Relaxed structures from a DFT study of SiCl4 adsorbed on GaN(0001), with NH2 on three in four of the top Ga atoms and NH3 on the rest

They can include metastable forms and reference structures, such as a clean host or a free molecule. Learned potentials proposed many of the starting structures, and made any amorphous part.

A slab (Cl4Ga48H36N60Si), relaxed in r2SCAN+rVV10 with the first 57 atoms held:
149
Lattice="11.0056 0 0 -5.5028 9.5311 0 0 0 33" pbc="T T F"
H 1.828 0.011 5
H -0.904 1.588 5
H 1.828 3.165 5
H 7.331 3.188 5
H 4.598 4.766 5
H 7.33 6.342 5
H 1.827 6.365 5
H -0.904 7.942 5
H 1.828 9.52 5
N 7.339 0.003 6.02
N 4.586 1.588 5.954
N 10.085 1.588 6.02
N 1.836 3.18 6.02
N 7.339 3.174 6.02
N -0.917 4.766 5.954
N 4.582 4.766 6.02
N -3.667 6.357 6.02
N 1.836 6.351 6.02
N -0.921 7.942 6.02
N 4.586 7.943 5.954
N -3.667 9.528 6.02
Ga 3.708 0.068 6.603
Ga 0.917 1.588 6.64
Ga 6.341 1.589 6.604
Ga 3.708 3.109 6.603
Ga -1.795 3.245 6.604
Ga 0.839 4.766 6.603
Ga 6.42 4.766 6.64
Ga -1.795 6.286 6.603
Ga 3.708 6.422 6.603
Ga 0.917 7.943 6.64
Ga 6.342 7.943 6.603
Ga 3.708 9.463 6.604
N 3.668 0 8.56
N 9.171 0 8.56
N 0.917 1.589 8.56
N 6.42 1.589 8.56
N -1.834 3.177 8.56
N 3.668 3.177 8.56
N 0.917 4.766 8.56
N 6.42 4.766 8.56
N -1.834 6.354 8.56
N 3.668 6.354 8.56
N -4.586 7.943 8.56
N 0.917 7.943 8.56
Ga 1.834 0 9.198
Ga 7.337 0 9.198
Ga -0.917 1.589 9.198
Ga 4.586 1.589 9.198
Ga 1.834 3.177 9.198
Ga 7.337 3.177 9.198
Ga -0.917 4.766 9.198
Ga 4.586 4.766 9.198
Ga -3.668 6.354 9.198
Ga 1.834 6.354 9.198
Ga -0.917 7.943 9.198
Ga 4.586 7.943 9.198
N 1.836 0.004 11.145
N -0.911 1.587 11.138
N 4.586 1.588 11.146
N 1.831 3.173 11.137
N 7.337 3.184 11.137
N -0.919 4.767 11.146
N 4.592 4.765 11.136
N 1.832 6.361 11.136
N 7.333 6.355 11.144
N -0.915 7.941 11.144
N 4.588 7.945 11.146
N 1.83 9.53 11.137
Ga 9.165 0.005 11.782
Ga 0.917 1.589 11.805
Ga 6.427 1.594 11.782
Ga 3.665 3.183 11.778
Ga 9.171 3.169 11.781
Ga 0.924 4.767 11.777
Ga 6.421 4.766 11.803
Ga 3.667 6.349 11.776
Ga -1.84 6.357 11.79
Ga -4.581 7.948 11.792
Ga 0.917 7.945 11.802
Ga -1.833 9.527 11.791
N 9.157 0.007 13.723
N 0.918 1.588 13.745
N 6.432 1.601 13.723
N 3.662 3.187 13.716
N 9.175 3.162 13.723
N 0.928 4.769 13.715
N 6.422 4.768 13.743
N 3.667 6.347 13.714
N -1.845 6.351 13.743
N 0.916 7.946 13.74
N -4.583 7.957 13.745
N -1.825 9.526 13.745
Ga 4.593 1.604 14.286
Ga -0.909 4.755 14.283
Ga 4.572 7.943 14.286
Ga 1.846 0.016 14.407
Ga 7.324 0.005 14.398
Ga -0.912 1.577 14.4
Ga 1.832 3.182 14.395
Ga 7.347 3.19 14.399
Ga 4.585 4.764 14.394
Ga 1.839 6.359 14.389
Ga 7.32 6.357 14.403
Ga -0.909 7.927 14.401
N 7.187 0.078 16.312
N 1.987 0.168 16.31
N 10.106 1.421 16.314
N 4.647 1.698 16.279
N 1.737 3.202 16.31
N 7.479 3.278 16.314
N -0.86 4.664 16.271
N 4.619 4.67 16.307
N 1.909 6.438 16.3
N 7.119 6.404 16.306
N -0.843 7.732 16.302
N 4.467 7.942 16.278
H 4.691 2.702 16.54
H -0.013 4.126 16.539
H 3.574 7.479 16.539
H 5.488 1.185 16.591
H 1.849 2.224 16.59
H -1.725 4.192 16.585
H 5.412 5.252 16.589
H -0.791 5.613 16.646
H 1.008 6.83 16.585
H 5.254 7.403 16.649
H 4.494 8.926 16.591
H 8.051 0.45 16.698
H 3.789 1.284 16.653
H -0.065 1.873 16.678
H 9.352 1.98 16.706
H 7.372 2.346 16.705
H 2.564 3.649 16.697
H 6.674 3.778 16.681
H 3.821 5.163 16.7
H 1.887 5.502 16.695
H -3.646 7.304 16.702
H -1.736 7.489 16.711
H 1.657 8.661 16.679
H -2.852 9.05 16.715
H 1.119 0.094 16.829
H 7.625 5.692 16.821
H -0.47 8.523 16.816
Cl 0.787 5.101 19.416
Cl -2.151 6.604 19.476
Cl 0.625 8.406 19.533
Si -0.235 6.683 20.146
Cl -0.242 6.615 22.166

A slab (Cl4Ga48H36N60Si), relaxed in r2SCAN+rVV10 with the first 57 atoms held:
149
Lattice="11.0056 0 0 -5.5028 9.5311 0 0 0 33" pbc="T T F"
H 1.828 0.011 5
H -0.904 1.588 5
H 1.828 3.165 5
H 7.331 3.188 5
H 4.598 4.766 5
H 7.33 6.342 5
H 1.827 6.365 5
H -0.904 7.942 5
H 1.828 9.52 5
N 7.339 0.003 6.02
N 4.586 1.588 5.954
N 10.085 1.588 6.02
N 1.836 3.18 6.02
N 7.339 3.174 6.02
N -0.917 4.766 5.954
N 4.582 4.766 6.02
N -3.667 6.357 6.02
N 1.836 6.351 6.02
N -0.921 7.942 6.02
N 4.586 7.943 5.954
N -3.667 9.528 6.02
Ga 3.708 0.068 6.603
Ga 0.917 1.588 6.64
Ga 6.341 1.589 6.604
Ga 3.708 3.109 6.603
Ga -1.795 3.245 6.604
Ga 0.839 4.766 6.603
Ga 6.42 4.766 6.64
Ga -1.795 6.286 6.603
Ga 3.708 6.422 6.603
Ga 0.917 7.943 6.64
Ga 6.342 7.943 6.603
Ga 3.708 9.463 6.604
N 3.668 0 8.56
N 9.171 0 8.56
N 0.917 1.589 8.56
N 6.42 1.589 8.56
N -1.834 3.177 8.56
N 3.668 3.177 8.56
N 0.917 4.766 8.56
N 6.42 4.766 8.56
N -1.834 6.354 8.56
N 3.668 6.354 8.56
N -4.586 7.943 8.56
N 0.917 7.943 8.56
Ga 1.834 0 9.198
Ga 7.337 0 9.198
Ga -0.917 1.589 9.198
Ga 4.586 1.589 9.198
Ga 1.834 3.177 9.198
Ga 7.337 3.177 9.198
Ga -0.917 4.766 9.198
Ga 4.586 4.766 9.198
Ga -3.668 6.354 9.198
Ga 1.834 6.354 9.198
Ga -0.917 7.943 9.198
Ga 4.586 7.943 9.198
N 1.836 0.004 11.144
N -0.912 1.586 11.138
N 4.586 1.587 11.146
N 1.83 3.172 11.136
N 7.337 3.183 11.137
N -0.919 4.766 11.146
N 4.591 4.765 11.136
N 1.831 6.36 11.136
N 7.333 6.354 11.144
N -0.915 7.94 11.144
N 4.587 7.945 11.146
N 1.829 9.529 11.138
Ga 9.164 0.005 11.782
Ga 0.916 1.588 11.804
Ga 6.427 1.593 11.783
Ga 3.664 3.181 11.776
Ga 9.171 3.169 11.783
Ga 0.923 4.767 11.777
Ga 6.421 4.765 11.802
Ga 3.666 6.349 11.776
Ga -1.839 6.356 11.791
Ga -4.582 7.947 11.79
Ga 0.916 7.944 11.804
Ga -1.833 9.526 11.791
N 9.155 0.005 13.724
N 0.917 1.586 13.744
N 6.432 1.6 13.724
N 3.661 3.184 13.713
N 9.174 3.161 13.725
N 0.926 4.767 13.715
N 6.421 4.766 13.741
N 3.664 6.345 13.713
N -1.845 6.35 13.745
N 0.915 7.944 13.743
N -4.585 7.956 13.743
N -1.825 9.524 13.745
Ga 4.591 1.602 14.285
Ga -0.909 4.754 14.287
Ga 4.57 7.941 14.284
Ga 1.845 0.014 14.404
Ga 7.323 0.003 14.4
Ga 10.093 1.575 14.401
Ga 1.831 3.179 14.393
Ga 7.346 3.189 14.401
Ga 4.583 4.762 14.389
Ga 1.837 6.355 14.393
Ga 7.317 6.356 14.399
Ga -0.91 7.927 14.405
N 7.182 0.075 16.314
N 1.986 0.167 16.306
N 10.105 1.417 16.317
N 4.644 1.698 16.277
N 1.734 3.198 16.307
N 7.48 3.282 16.315
N -0.852 4.665 16.279
N 4.615 4.669 16.301
N 1.902 6.432 16.306
N 7.116 6.402 16.302
N -0.845 7.733 16.307
N 4.461 7.937 16.274
H 4.689 2.703 16.536
H -0.004 4.123 16.54
H 3.569 7.473 16.536
H 5.485 1.184 16.59
H 1.844 2.221 16.588
H -1.717 4.196 16.595
H 5.409 5.25 16.581
H -0.779 5.616 16.649
H 1.002 6.828 16.587
H 4.485 8.92 16.59
H 8.042 0.453 16.703
H 3.786 1.285 16.65
H -0.065 1.869 16.68
H 9.351 1.977 16.707
H 7.371 2.351 16.711
H 2.557 3.646 16.699
H 6.677 3.786 16.682
H 3.818 5.161 16.696
H 1.876 5.495 16.7
H -3.647 7.305 16.692
H 5.248 7.402 16.651
H -1.738 7.487 16.716
H 1.656 8.659 16.682
H -2.857 9.047 16.713
H 1.116 0.09 16.821
H 7.636 5.694 16.809
H -0.472 8.523 16.823
Cl -2.143 6.437 19.437
Cl 5.888 4.989 19.523
Cl 6.128 8.288 19.461
Si 6.967 6.575 20.145
Cl 7.018 6.622 22.164

A slab (Cl4Ga48H36N60Si), relaxed in r2SCAN+rVV10 with the first 57 atoms held:
149
Lattice="11.0056 0 0 -5.5028 9.5311 0 0 0 33" pbc="T T F"
H 1.828 0.011 5
H -0.904 1.588 5
H 1.828 3.165 5
H 7.331 3.188 5
H 4.598 4.766 5
H 7.33 6.342 5
H 1.827 6.365 5
H -0.904 7.942 5
H 1.828 9.52 5
N 7.339 0.003 6.02
N 4.586 1.588 5.954
N 10.085 1.588 6.02
N 1.836 3.18 6.02
N 7.339 3.174 6.02
N -0.917 4.766 5.954
N 4.582 4.766 6.02
N -3.667 6.357 6.02
N 1.836 6.351 6.02
N -0.921 7.942 6.02
N 4.586 7.943 5.954
N -3.667 9.528 6.02
Ga 3.708 0.068 6.603
Ga 0.917 1.588 6.64
Ga 6.341 1.589 6.604
Ga 3.708 3.109 6.603
Ga -1.795 3.245 6.604
Ga 0.839 4.766 6.603
Ga 6.42 4.766 6.64
Ga -1.795 6.286 6.603
Ga 3.708 6.422 6.603
Ga 0.917 7.943 6.64
Ga 6.342 7.943 6.603
Ga 3.708 9.463 6.604
N 3.668 0 8.56
N 9.171 0 8.56
N 0.917 1.589 8.56
N 6.42 1.589 8.56
N -1.834 3.177 8.56
N 3.668 3.177 8.56
N 0.917 4.766 8.56
N 6.42 4.766 8.56
N -1.834 6.354 8.56
N 3.668 6.354 8.56
N -4.586 7.943 8.56
N 0.917 7.943 8.56
Ga 1.834 0 9.198
Ga 7.337 0 9.198
Ga -0.917 1.589 9.198
Ga 4.586 1.589 9.198
Ga 1.834 3.177 9.198
Ga 7.337 3.177 9.198
Ga -0.917 4.766 9.198
Ga 4.586 4.766 9.198
Ga -3.668 6.354 9.198
Ga 1.834 6.354 9.198
Ga -0.917 7.943 9.198
Ga 4.586 7.943 9.198
N 1.836 0.004 11.144
N -0.912 1.587 11.137
N 4.587 1.587 11.146
N 1.831 3.173 11.136
N 7.338 3.184 11.138
N -0.919 4.767 11.146
N 4.593 4.766 11.136
N 1.832 6.361 11.136
N 7.334 6.355 11.144
N -0.914 7.94 11.144
N 4.588 7.945 11.146
N 1.83 9.529 11.138
Ga 9.165 0.005 11.782
Ga 0.917 1.588 11.803
Ga 6.428 1.593 11.781
Ga 3.665 3.183 11.776
Ga 9.172 3.17 11.782
Ga 0.923 4.768 11.777
Ga 6.422 4.767 11.804
Ga 3.667 6.35 11.777
Ga -1.839 6.356 11.791
Ga -4.581 7.947 11.791
Ga 0.917 7.944 11.804
Ga -1.833 9.526 11.79
N 9.157 0.006 13.724
N 0.917 1.588 13.741
N 6.434 1.601 13.723
N 3.663 3.186 13.714
N 9.176 3.163 13.724
N 0.927 4.77 13.714
N 6.423 4.768 13.744
N 3.666 6.347 13.715
N -1.845 6.351 13.746
N 0.916 7.945 13.743
N -4.584 7.955 13.745
N -1.824 9.524 13.743
Ga 4.593 1.603 14.282
Ga -0.908 4.755 14.286
Ga 4.572 7.943 14.287
Ga 1.845 0.016 14.402
Ga 7.324 0.004 14.4
Ga 10.094 1.577 14.399
Ga 1.832 3.181 14.39
Ga 7.347 3.189 14.4
Ga 4.586 4.764 14.392
Ga 1.838 6.357 14.394
Ga 7.32 6.357 14.406
Ga -0.909 7.927 14.404
N 7.182 0.075 16.314
N 1.983 0.173 16.302
N 10.105 1.422 16.315
N 4.647 1.697 16.269
N 1.73 3.204 16.301
N 7.478 3.281 16.314
N -0.854 4.667 16.278
N 4.62 4.676 16.305
N 1.904 6.433 16.307
N 7.119 6.409 16.309
N -0.844 7.735 16.308
N 4.466 7.945 16.279
H 4.69 2.701 16.533
H -0.006 4.126 16.54
H 3.573 7.482 16.542
H 5.486 1.184 16.588
H 3.789 1.283 16.643
H 1.84 2.227 16.585
H -1.72 4.197 16.59
H 5.411 5.263 16.583
H -0.782 5.618 16.649
H 1.004 6.829 16.59
H 4.49 8.931 16.59
H 8.041 0.454 16.705
H -0.067 1.877 16.675
H 9.35 1.982 16.703
H 7.371 2.35 16.708
H 2.551 3.652 16.697
H 6.67 3.78 16.677
H 3.819 5.165 16.694
H 1.877 5.496 16.701
H -3.653 7.312 16.705
H 5.253 7.41 16.653
H -1.743 7.508 16.715
H 1.657 8.659 16.682
H -2.857 9.06 16.716
H 1.115 0.105 16.821
H 7.624 5.698 16.828
H -0.468 8.532 16.81
Cl 3.646 3.04 19.371
Cl -1.778 9.273 19.449
Cl 0.819 1.322 19.537
Si 2.752 1.392 20.123
Cl 2.847 1.427 22.142

A slab (Cl4Ga48H36N60Si), relaxed in r2SCAN+rVV10 with the first 57 atoms held:
149
Lattice="11.0056 0 0 -5.5028 9.5311 0 0 0 33" pbc="T T F"
H 1.828 0.011 5
H -0.904 1.588 5
H 1.828 3.165 5
H 7.331 3.188 5
H 4.598 4.766 5
H 7.33 6.342 5
H 1.827 6.365 5
H -0.904 7.942 5
H 1.828 9.52 5
N 7.339 0.003 6.02
N 4.586 1.588 5.954
N 10.085 1.588 6.02
N 1.836 3.18 6.02
N 7.339 3.174 6.02
N -0.917 4.766 5.954
N 4.582 4.766 6.02
N -3.667 6.357 6.02
N 1.836 6.351 6.02
N -0.921 7.942 6.02
N 4.586 7.943 5.954
N -3.667 9.528 6.02
Ga 3.708 0.068 6.603
Ga 0.917 1.588 6.64
Ga 6.341 1.589 6.604
Ga 3.708 3.109 6.603
Ga -1.795 3.245 6.604
Ga 0.839 4.766 6.603
Ga 6.42 4.766 6.64
Ga -1.795 6.286 6.603
Ga 3.708 6.422 6.603
Ga 0.917 7.943 6.64
Ga 6.342 7.943 6.603
Ga 3.708 9.463 6.604
N 3.668 0 8.56
N 9.171 0 8.56
N 0.917 1.589 8.56
N 6.42 1.589 8.56
N -1.834 3.177 8.56
N 3.668 3.177 8.56
N 0.917 4.766 8.56
N 6.42 4.766 8.56
N -1.834 6.354 8.56
N 3.668 6.354 8.56
N -4.586 7.943 8.56
N 0.917 7.943 8.56
Ga 1.834 0 9.198
Ga 7.337 0 9.198
Ga -0.917 1.589 9.198
Ga 4.586 1.589 9.198
Ga 1.834 3.177 9.198
Ga 7.337 3.177 9.198
Ga -0.917 4.766 9.198
Ga 4.586 4.766 9.198
Ga -3.668 6.354 9.198
Ga 1.834 6.354 9.198
Ga -0.917 7.943 9.198
Ga 4.586 7.943 9.198
N 1.835 0.003 11.145
N -0.912 1.585 11.138
N 4.585 1.586 11.146
N 1.83 3.171 11.136
N 7.337 3.183 11.137
N -0.919 4.766 11.146
N 4.592 4.764 11.136
N 1.832 6.359 11.136
N 7.333 6.354 11.144
N -0.916 7.94 11.144
N 4.587 7.944 11.146
N 1.829 9.528 11.137
Ga 9.164 0.004 11.782
Ga 0.916 1.587 11.805
Ga 6.427 1.593 11.78
Ga 3.664 3.182 11.776
Ga 9.172 3.168 11.782
Ga 0.923 4.766 11.777
Ga 6.421 4.766 11.803
Ga 3.667 6.348 11.777
Ga -1.84 6.355 11.791
Ga -4.582 7.947 11.793
Ga 0.916 7.943 11.803
Ga -1.833 9.525 11.792
N 9.156 0.004 13.723
N 0.916 1.585 13.745
N 6.431 1.601 13.721
N 3.661 3.185 13.713
N 9.175 3.16 13.723
N 0.926 4.766 13.714
N 6.421 4.767 13.742
N -1.846 6.349 13.745
N 3.665 6.344 13.714
N 0.915 7.943 13.741
N -4.585 7.954 13.747
N -1.825 9.523 13.746
Ga 4.591 1.603 14.284
Ga -0.909 4.753 14.286
Ga 4.57 7.941 14.287
Ga 1.845 0.014 14.408
Ga 7.322 0.003 14.394
Ga 10.092 1.574 14.402
Ga 1.832 3.178 14.393
Ga 7.346 3.189 14.396
Ga 4.585 4.762 14.393
Ga 1.837 6.354 14.39
Ga 7.319 6.355 14.405
Ga -0.91 7.925 14.405
N 7.171 0.063 16.307
N 1.99 0.161 16.311
N 10.101 1.41 16.316
N 4.643 1.703 16.272
N 1.734 3.195 16.307
N 7.477 3.276 16.31
N -0.853 4.657 16.278
N 4.619 4.668 16.305
N 1.904 6.419 16.304
N 7.118 6.4 16.309
N -0.845 7.722 16.304
N 4.46 7.936 16.28
H 4.691 2.708 16.535
H -0.006 4.114 16.538
H 3.568 7.47 16.539
H 5.479 1.186 16.588
H 3.786 1.292 16.65
H 1.839 2.217 16.588
H -1.719 4.187 16.589
H 5.41 5.252 16.588
H 1.005 6.816 16.59
H 4.482 8.921 16.594
H 8.026 0.439 16.709
H -0.071 1.86 16.685
H 9.345 1.964 16.71
H 7.377 2.341 16.696
H 2.559 3.638 16.701
H 6.665 3.765 16.678
H 3.819 5.156 16.698
H 1.874 5.479 16.689
H -0.779 5.606 16.651
H -3.65 7.3 16.708
H 5.248 7.4 16.652
H -1.737 7.471 16.711
H 1.647 8.642 16.661
H -2.841 9.044 16.704
H 1.124 0.076 16.833
H 7.617 5.684 16.825
H -0.475 8.51 16.825
Cl 4.457 0.054 19.433
Cl 7.264 1.799 19.543
Cl 1.867 8.017 19.45
Si 6.36 0.093 20.139
Cl 6.302 0.038 22.16

A slab (Cl4Ga48H36N60Si), relaxed in r2SCAN+rVV10 with the first 57 atoms held:
149
Lattice="11.0056 0 0 -5.5028 9.5311 0 0 0 33" pbc="T T F"
H 1.828 0.011 5
H -0.904 1.588 5
H 1.828 3.165 5
H 7.331 3.188 5
H 4.598 4.766 5
H 7.33 6.342 5
H 1.827 6.365 5
H -0.904 7.942 5
H 1.828 9.52 5
N 7.339 0.003 6.02
N 4.586 1.588 5.954
N 10.085 1.588 6.02
N 1.836 3.18 6.02
N 7.339 3.174 6.02
N -0.917 4.766 5.954
N 4.582 4.766 6.02
N -3.667 6.357 6.02
N 1.836 6.351 6.02
N -0.921 7.942 6.02
N 4.586 7.943 5.954
N -3.667 9.528 6.02
Ga 3.708 0.068 6.603
Ga 0.917 1.588 6.64
Ga 6.341 1.589 6.604
Ga 3.708 3.109 6.603
Ga -1.795 3.245 6.604
Ga 0.839 4.766 6.603
Ga 6.42 4.766 6.64
Ga -1.795 6.286 6.603
Ga 3.708 6.422 6.603
Ga 0.917 7.943 6.64
Ga 6.342 7.943 6.603
Ga 3.708 9.463 6.604
N 3.668 0 8.56
N 9.171 0 8.56
N 0.917 1.589 8.56
N 6.42 1.589 8.56
N -1.834 3.177 8.56
N 3.668 3.177 8.56
N 0.917 4.766 8.56
N 6.42 4.766 8.56
N -1.834 6.354 8.56
N 3.668 6.354 8.56
N -4.586 7.943 8.56
N 0.917 7.943 8.56
Ga 1.834 0 9.198
Ga 7.337 0 9.198
Ga -0.917 1.589 9.198
Ga 4.586 1.589 9.198
Ga 1.834 3.177 9.198
Ga 7.337 3.177 9.198
Ga -0.917 4.766 9.198
Ga 4.586 4.766 9.198
Ga -3.668 6.354 9.198
Ga 1.834 6.354 9.198
Ga -0.917 7.943 9.198
Ga 4.586 7.943 9.198
N 1.833 0.006 11.14
N -0.913 1.585 11.138
N 4.585 1.59 11.144
N 1.828 3.175 11.138
N 7.336 3.181 11.138
N -0.917 4.764 11.146
N 4.59 4.765 11.134
N 1.833 6.359 11.138
N 7.335 6.353 11.14
N 4.588 7.944 11.145
N 1.833 9.529 11.139
N -0.913 7.942 11.15
Ga 3.663 0.004 11.779
Ga 9.169 0.003 11.787
Ga 0.915 1.591 11.807
Ga 6.424 1.591 11.784
Ga 3.662 3.185 11.78
Ga 9.17 3.167 11.785
Ga 0.923 4.768 11.787
Ga 6.419 4.766 11.8
Ga -1.841 6.349 11.78
Ga 3.668 6.349 11.781
Ga -4.58 7.946 11.79
Ga 0.928 7.944 11.798
N 3.668 0.001 13.738
N 9.164 -0.001 13.73
N 0.916 1.591 13.741
N 6.425 1.593 13.724
N 3.659 3.185 13.716
N 9.172 3.163 13.725
N 0.923 4.775 13.728
N 6.419 4.771 13.732
N -1.841 6.35 13.741
N 3.664 6.347 13.716
N -4.575 7.951 13.733
N 0.926 7.949 13.752
Ga 4.589 1.605 14.298
Ga -0.912 4.751 14.303
Ga -0.914 7.94 14.292
Ga 4.585 7.934 14.294
Ga 1.831 0.014 14.421
Ga 7.341 0.016 14.41
Ga -0.91 1.575 14.409
Ga 1.829 3.179 14.402
Ga 7.338 3.193 14.391
Ga 4.587 4.763 14.396
Ga 1.842 6.355 14.417
Ga 7.317 6.354 14.414
N 7.33 0.14 16.325
N 1.929 0.191 16.306
N 10.124 1.387 16.314
N 4.556 1.707 16.281
N 1.698 3.206 16.31
N 7.439 3.228 16.302
N -0.92 4.618 16.293
N 4.602 4.649 16.305
N 7.158 6.344 16.312
N 1.991 6.357 16.32
N 4.606 7.871 16.281
H 4.567 2.717 16.535
H 3.694 1.263 16.623
H 1.81 2.233 16.607
H 7.405 2.243 16.572
H -1.779 4.102 16.563
H -0.062 4.098 16.562
H 5.391 5.206 16.634
H 5.45 7.343 16.567
H 3.752 7.382 16.598
Cl -0.916 7.936 16.579
H 4.647 8.84 16.626
H 8.264 0.005 16.694
H 1.018 0.232 16.75
H 5.365 1.24 16.689
H 9.29 1.783 16.736
H -0.124 1.943 16.701
H 6.575 3.612 16.675
H 2.497 3.671 16.73
H 3.796 5.157 16.666
H 1.734 5.448 16.694
H 7.458 5.447 16.686
H -0.917 5.536 16.735
H -3.231 7.025 16.739
H 1.317 6.989 16.737
H 1.259 8.93 16.721
H -3.037 9.006 16.777
H 6.995 1.073 18.196
N 6.704 1.37 19.125
H 6.739 2.368 19.254
Cl 3.738 0.416 19.613
Cl 0.87 7.989 19.775
Si 5.74 0.374 20.065
Cl 5.897 0.909 22.017

A slab (Cl4Ga48H36N60Si), relaxed in r2SCAN+rVV10 with the first 57 atoms held:
149
Lattice="11.0056 0 0 -5.5028 9.5311 0 0 0 33" pbc="T T F"
H 1.828 0.011 5
H -0.904 1.588 5
H 1.828 3.165 5
H 7.331 3.188 5
H 4.598 4.766 5
H 7.33 6.342 5
H 1.827 6.365 5
H -0.904 7.942 5
H 1.828 9.52 5
N 7.339 0.003 6.02
N 4.586 1.588 5.954
N 10.085 1.588 6.02
N 1.836 3.18 6.02
N 7.339 3.174 6.02
N -0.917 4.766 5.954
N 4.582 4.766 6.02
N -3.667 6.357 6.02
N 1.836 6.351 6.02
N -0.921 7.942 6.02
N 4.586 7.943 5.954
N -3.667 9.528 6.02
Ga 3.708 0.068 6.603
Ga 0.917 1.588 6.64
Ga 6.341 1.589 6.604
Ga 3.708 3.109 6.603
Ga -1.795 3.245 6.604
Ga 0.839 4.766 6.603
Ga 6.42 4.766 6.64
Ga -1.795 6.286 6.603
Ga 3.708 6.422 6.603
Ga 0.917 7.943 6.64
Ga 6.342 7.943 6.603
Ga 3.708 9.463 6.604
N 3.668 0 8.56
N 9.171 0 8.56
N 0.917 1.589 8.56
N 6.42 1.589 8.56
N -1.834 3.177 8.56
N 3.668 3.177 8.56
N 0.917 4.766 8.56
N 6.42 4.766 8.56
N -1.834 6.354 8.56
N 3.668 6.354 8.56
N -4.586 7.943 8.56
N 0.917 7.943 8.56
Ga 1.834 0 9.198
Ga 7.337 0 9.198
Ga -0.917 1.589 9.198
Ga 4.586 1.589 9.198
Ga 1.834 3.177 9.198
Ga 7.337 3.177 9.198
Ga -0.917 4.766 9.198
Ga 4.586 4.766 9.198
Ga -3.668 6.354 9.198
Ga 1.834 6.354 9.198
Ga -0.917 7.943 9.198
Ga 4.586 7.943 9.198
N 1.833 0.006 11.14
N -0.914 1.585 11.139
N 4.585 1.589 11.145
N 1.829 3.175 11.137
N 7.336 3.18 11.138
N -0.918 4.763 11.148
N 4.591 4.764 11.135
N 1.833 6.359 11.137
N 7.334 6.351 11.141
N -0.913 7.942 11.15
N 4.588 7.944 11.144
N 1.831 9.529 11.139
Ga 3.663 0.003 11.781
Ga 9.168 0.002 11.786
Ga 0.915 1.591 11.805
Ga 6.424 1.591 11.787
Ga 3.663 3.183 11.781
Ga 9.168 3.166 11.786
Ga 0.925 4.768 11.785
Ga 6.419 4.763 11.803
Ga 3.669 6.349 11.779
Ga -1.841 6.35 11.779
Ga -4.579 7.946 11.789
Ga 0.927 7.944 11.799
N 3.669 0 13.74
N 0.916 1.59 13.739
N 6.426 1.591 13.726
N 3.66 3.183 13.719
N 9.17 3.162 13.728
N 0.927 4.775 13.725
N 6.422 4.765 13.737
N 3.666 6.346 13.713
N -1.841 6.352 13.741
N -4.574 7.951 13.732
N 3.659 9.528 13.728
N 0.925 7.946 13.751
Ga 4.592 1.604 14.301
Ga -0.909 4.753 14.293
Ga -0.913 7.94 14.296
Ga 4.586 7.934 14.291
Ga 1.832 0.014 14.419
Ga 7.343 0.009 14.418
Ga 10.094 1.572 14.405
Ga 1.828 3.179 14.401
Ga 7.34 3.186 14.403
Ga 4.587 4.763 14.395
Ga 1.844 6.353 14.416
Ga 7.316 6.354 14.411
N 1.925 0.191 16.308
N 7.293 0.166 16.315
N 10.12 1.372 16.302
N 4.546 1.703 16.289
N 1.676 3.212 16.306
N 7.394 3.216 16.328
N -0.907 4.606 16.274
N 4.595 4.655 16.304
N 7.165 6.333 16.312
N 1.997 6.374 16.317
N 4.606 7.881 16.277
H 4.535 2.713 16.54
H -1.755 4.083 16.539
H -0.044 4.082 16.537
H 3.685 1.24 16.611
H 1.798 2.248 16.621
H 7.356 2.226 16.599
H 6.495 3.582 16.638
H 5.376 5.222 16.635
H 7.446 5.416 16.649
H 3.756 7.386 16.593
H 5.453 7.365 16.568
Cl -0.931 7.926 16.592
H 4.636 8.858 16.607
H 1.004 0.268 16.727
H 5.368 1.253 16.695
H 9.259 1.695 16.729
H -0.168 1.961 16.715
H 2.448 3.707 16.742
H 3.78 5.157 16.655
H -0.909 5.51 16.744
H 1.676 5.501 16.727
H -3.175 6.972 16.735
H 1.376 7.071 16.711
H 1.134 9.052 16.739
H 8.182 0.006 16.77
H -3.093 8.967 16.773
H 7.968 3.937 18.271
N 8.163 4.44 19.134
H 7.519 5.195 19.308
Cl 0.07 5.602 19.474
Cl -0.676 2.411 19.586
Si -1.411 4.269 19.981
Cl -1.726 4.529 21.97
